Relaxed structures from a DFT study of Cl at the asymmetric 52.2° grain boundary (3 -4 0)/(2 -11 10) (Σ75) in bcc Mo

They can include metastable forms and reference structures, such as a clean host or a free molecule. Learned potentials proposed many of the starting structures, and made any amorphous part.

A form of the boundary (Cl4Mo294), relaxed in r2SCAN:
298
Lattice="9.4523 0 -0.0058 -3.1508 15.7539 -0.001 6.7092 1.1176 31.817" pbc="T T T"
Mo -1.575 7.877 0
Mo 1.574 7.878 -0.003
Mo 4.708 7.87 0.001
Mo -0.022 5.648 0.328
Mo 3.132 5.648 0.328
Mo 6.28 5.648 0.332
Mo 1.551 3.439 0.648
Mo 7.85 3.438 0.649
Mo 4.704 3.441 0.659
Mo -0.013 1.246 0.964
Mo 3.142 1.246 0.965
Mo 6.287 1.242 0.967
Mo -1.567 14.819 1.279
Mo 1.58 14.816 1.269
Mo 4.733 14.827 1.265
Mo 0.024 12.636 1.56
Mo 3.173 12.642 1.562
Mo 6.326 12.639 1.561
Mo -1.551 10.419 1.856
Mo 1.6 10.425 1.853
Mo 4.753 10.418 1.856
Mo 0.001 8.183 2.169
Mo 3.158 8.182 2.172
Mo 6.304 8.183 2.173
Mo 1.549 5.967 2.515
Mo 4.698 5.966 2.532
Mo 7.844 5.959 2.526
Mo -0.051 3.766 2.861
Mo 3.102 3.767 2.859
Mo 6.252 3.761 2.866
Mo 1.534 1.567 3.179
Mo 4.698 1.559 3.194
Mo 7.843 1.577 3.193
Mo -0.002 15.128 3.524
Mo 3.157 15.126 3.521
Mo 6.312 15.131 3.521
Mo -1.536 12.939 3.79
Mo 1.611 12.945 3.798
Mo 4.761 12.945 3.773
Mo 0.051 10.746 4.032
Mo 3.205 10.753 4.022
Mo 6.357 10.762 4.037
Mo 1.605 8.494 4.301
Mo 4.756 8.494 4.32
Mo 7.888 8.485 4.317
Mo -0.071 6.271 4.719
Mo 3.094 6.276 4.735
Mo 6.229 6.268 4.753
Mo 1.473 4.118 5.034
Mo 4.632 4.126 5.075
Mo 7.775 4.099 5.085
Mo 3.068 1.895 5.359
Mo 6.244 1.861 5.422
Mo 9.353 1.895 5.394
Mo -1.569 15.412 5.732
Mo 4.722 15.423 5.711
Mo 1.554 15.39 5.802
Mo 3.233 13.237 6.041
Mo 6.372 13.238 6.025
Mo 0.095 13.203 6.052
Mo 1.706 11.026 6.22
Mo 8.002 11.024 6.215
Mo 4.846 11.056 6.196
Mo 0.104 8.8 6.352
Mo 3.253 8.815 6.368
Mo 6.377 8.815 6.388
Mo 1.365 6.578 6.941
Mo 7.619 6.53 7.081
Mo 4.51 6.564 7.22
Mo 6.038 4.363 7.313
Mo 9.208 4.437 7.31
Mo 2.877 4.46 7.314
Mo 4.496 2.188 7.424
Mo 1.416 2.255 7.457
Mo 7.736 2.214 7.593
Mo 3.039 15.634 7.987
Mo 4.95 13.436 8.239
Cl 7.896 15.743 8.271
Mo 1.912 8.819 8.428
Mo 8.156 8.817 8.372
Mo 0.251 11.08 8.412
Mo 3.431 11.224 8.401
Mo 6.595 11.305 8.437
Mo 1.784 13.315 8.411
Mo 8.167 13.347 8.404
Mo 5.054 9.081 8.49
Cl 5.226 15.893 8.948
Mo 0.661 15.737 9.083
Mo 5.654 2.279 9.6
Mo 2.964 2.906 9.638
Mo 9.83 3.6 9.694
Mo 7.243 4.441 9.666
Mo 4.52 5.102 9.73
Mo 1.885 5.866 9.744
Mo 8.734 6.598 9.883
Mo 6.063 7.251 10.08
Mo 3.38 7.982 10.352
Mo 0.612 8.863 10.54
Mo 7.449 9.654 10.586
Mo 4.837 10.342 10.7
Mo 2.172 11.073 10.678
Mo 9 11.882 10.766
Mo 6.376 12.585 10.806
Mo 3.766 13.234 10.848
Mo 1.182 14.019 11.005
Mo 8.031 14.762 11.176
Mo 5.434 15.482 11.343
Mo 5.976 0.41 11.409
Mo 3.375 1.183 11.533
Mo 10.219 1.911 11.615
Mo 7.63 2.646 11.705
Mo 5.007 3.414 11.863
Mo 2.378 4.136 11.932
Mo 9.202 4.875 11.98
Mo 6.568 5.598 12.093
Mo 3.914 6.293 12.228
Mo 10.718 7.039 12.353
Mo 8.066 7.78 12.463
Mo 5.442 8.513 12.581
Mo 2.792 9.252 12.708
Mo 9.6 10.027 12.812
Mo 6.973 10.764 12.898
Mo 4.333 11.494 12.967
Mo 1.718 12.224 13.062
Mo 8.537 12.981 13.143
Mo 5.916 13.69 13.244
Mo 3.305 14.407 13.357
Mo 0.707 15.151 13.48
Mo 7.543 15.89 13.591
Mo 8.082 0.86 13.699
Mo 5.473 1.596 13.81
Mo 2.85 2.34 13.925
Mo 9.69 3.073 14.007
Mo 7.08 3.807 14.117
Mo 4.444 4.541 14.238
Mo 11.256 5.279 14.329
Mo 8.629 6.003 14.426
Mo 5.991 6.732 14.542
Mo 3.361 7.479 14.657
Mo 10.168 8.219 14.755
Mo 7.532 8.949 14.862
Mo 4.901 9.69 14.974
Mo 2.272 10.435 15.073
Mo 9.09 11.17 15.176
Mo 6.458 11.9 15.269
Mo 3.844 12.636 15.366
Mo 1.214 13.37 15.482
Mo 8.037 14.104 15.573
Mo 5.422 14.836 15.687
Mo 2.818 15.575 15.8
Mo 9.646 16.31 15.904
Mo 10.173 1.29 16.015
Mo 7.569 2.03 16.128
Mo 4.954 2.762 16.243
Mo 11.777 3.495 16.334
Mo 9.147 4.229 16.449
Mo 6.533 4.965 16.546
Mo 3.901 5.696 16.64
Mo 10.719 6.431 16.742
Mo 8.09 7.176 16.842
Mo 5.459 7.917 16.953
Mo 2.824 8.647 17.061
Mo 9.631 9.386 17.158
Mo 7.001 10.133 17.274
Mo 4.362 10.863 17.389
Mo 1.735 11.586 17.486
Mo 8.547 12.324 17.578
Mo 5.911 13.059 17.699
Mo 3.302 13.793 17.809
Mo 10.141 14.525 17.891
Mo 7.518 15.269 18.006
Mo 4.909 16.005 18.117
Mo 5.448 0.976 18.225
Mo 12.284 1.715 18.336
Mo 9.686 2.458 18.459
Mo 7.075 3.175 18.572
Mo 4.454 3.884 18.673
Mo 11.273 4.642 18.754
Mo 8.659 5.372 18.848
Mo 6.018 6.102 18.917
Mo 3.391 6.839 19.003
Mo 10.199 7.614 19.108
Mo 7.549 8.353 19.235
Mo 4.926 9.085 19.352
Mo 11.725 9.827 19.457
Mo 9.078 10.572 19.588
Mo 6.424 11.267 19.723
Mo 3.789 11.991 19.835
Mo 10.613 12.73 19.883
Mo 7.984 13.451 19.953
Mo 5.361 14.22 20.111
Mo 2.772 14.954 20.201
Mo 9.616 15.682 20.282
Mo 7.015 16.456 20.407
Mo 7.557 1.384 20.472
Mo 4.96 2.104 20.64
Mo 11.809 2.847 20.811
Mo 9.226 3.632 20.968
Mo 6.615 4.281 21.009
Mo 3.991 4.983 21.05
Mo 10.819 5.793 21.137
Mo 8.154 6.523 21.116
Mo 5.543 7.211 21.23
Mo 12.379 8.002 21.276
Mo 9.611 8.883 21.464
Mo 6.928 9.614 21.736
Mo 4.257 10.268 21.933
Mo 11.106 11 22.072
Mo 8.471 11.763 22.086
Mo 5.748 12.425 22.15
Mo 3.162 13.265 22.122
Mo 10.027 13.96 22.178
Mo 7.337 14.586 22.216
Mo 12.33 1.129 22.733
Cl 7.766 0.972 22.867
Mo 7.937 7.784 23.326
Mo 4.824 3.519 23.411
Mo 11.208 3.551 23.405
Mo 6.396 5.56 23.379
Mo 9.56 5.642 23.414
Mo 12.74 5.785 23.403
Mo 4.835 8.048 23.443
Mo 11.08 8.046 23.388
Cl 5.095 1.123 23.545
Mo 8.042 3.429 23.576
Mo 9.952 1.231 23.828
Mo 5.255 14.652 24.222
Mo 11.576 14.61 24.359
Mo 8.495 14.678 24.392
Mo 3.783 12.429 24.505
Mo 10.114 12.405 24.502
Mo 6.953 12.502 24.502
Mo 8.481 10.302 24.596
Mo 5.373 10.335 24.734
Mo 11.626 10.287 24.874
Mo 6.614 8.05 25.428
Mo 9.738 8.05 25.447
Mo 12.888 8.065 25.464
Mo 4.99 5.841 25.601
Mo 8.145 5.81 25.619
Mo 11.285 5.84 25.596
Mo 6.619 3.628 25.79
Mo 9.758 3.629 25.775
Mo 12.896 3.663 25.763
Mo 11.438 1.476 26.014
Mo 8.269 1.442 26.104
Mo 14.56 1.454 26.084
Mo 3.638 14.971 26.422
Mo 6.747 15.004 26.393
Mo 9.923 14.971 26.457
Mo 8.36 12.739 26.74
Mo 5.217 12.767 26.73
Mo 11.518 12.748 26.781
Mo 6.762 10.598 27.062
Mo 9.898 10.589 27.08
Mo 13.062 10.594 27.096
Mo 5.103 8.381 27.498
Mo 8.236 8.371 27.495
Mo 11.387 8.372 27.515
Mo 6.634 6.104 27.779
Mo 9.786 6.112 27.793
Mo 12.941 6.119 27.783
Mo 8.231 3.921 28.043
Mo 11.38 3.921 28.018
Mo 14.527 3.927 28.026
Mo 6.679 1.734 28.295
Mo 9.834 1.739 28.294
Mo 12.993 1.738 28.292
Mo 5.148 15.289 28.623
Mo 8.293 15.307 28.621
Mo 11.457 15.299 28.637
Mo 6.739 13.105 28.949
Mo 9.89 13.099 28.957
Mo 13.042 13.099 28.954
Mo 5.147 10.906 29.29
Mo 8.294 10.899 29.283
Mo 11.443 10.899 29.301
Mo 6.687 8.682 29.643
Mo 9.834 8.683 29.644
Mo 12.99 8.682 29.646
Mo 8.238 6.447 29.959
Mo 11.391 6.44 29.962
Mo 14.542 6.446 29.959
Mo 6.665 4.227 30.255
Mo 9.818 4.223 30.253
Mo 12.967 4.23 30.255
Mo 11.411 2.05 30.546
Mo 14.558 2.046 30.537
Mo 8.258 2.039 30.55
Mo 6.704 15.624 30.849
Mo 9.849 15.619 30.85
Mo 13.004 15.619 30.852
Mo 5.141 13.427 31.166
Mo 8.288 13.425 31.157
Mo 11.44 13.426 31.168
Mo 6.711 11.218 31.483
Mo 9.86 11.217 31.488
Mo 13.013 11.217 31.488
